Relaxed crystal structures

Co2Ru (Cmcm), relaxed in r2SCAN:
{"group": "Cmcm", "cell": {"a": 7.874, "b": 4.351, "c": 4.072}, "sites": [["Ru", "4c", 0, 0.3176, 0.25], ["Co", "8g", 0.323, 0.3328, 0.25]]}

Co2Rh (Cmcm), relaxed in r2SCAN:
{"group": "Cmcm", "cell": {"a": 7.907, "b": 4.383, "c": 4.147}, "sites": [["Rh", "4c", 0, 0.3129, 0.25], ["Co", "8g", 0.3267, 0.3243, 0.25]]}

Co2Rh (C2/m), relaxed in r2SCAN:
{"group": "C2/m", "cell": {"a": 9.15, "b": 2.752, "c": 6.073, "beta": 108.82}, "sites": [["Co", "4i", 0.0259, 0, 0.2495], ["Co", "4i", 0.346, 0, 0.9589], ["Rh", "4i", 0.3323, 0, 0.3851]]}
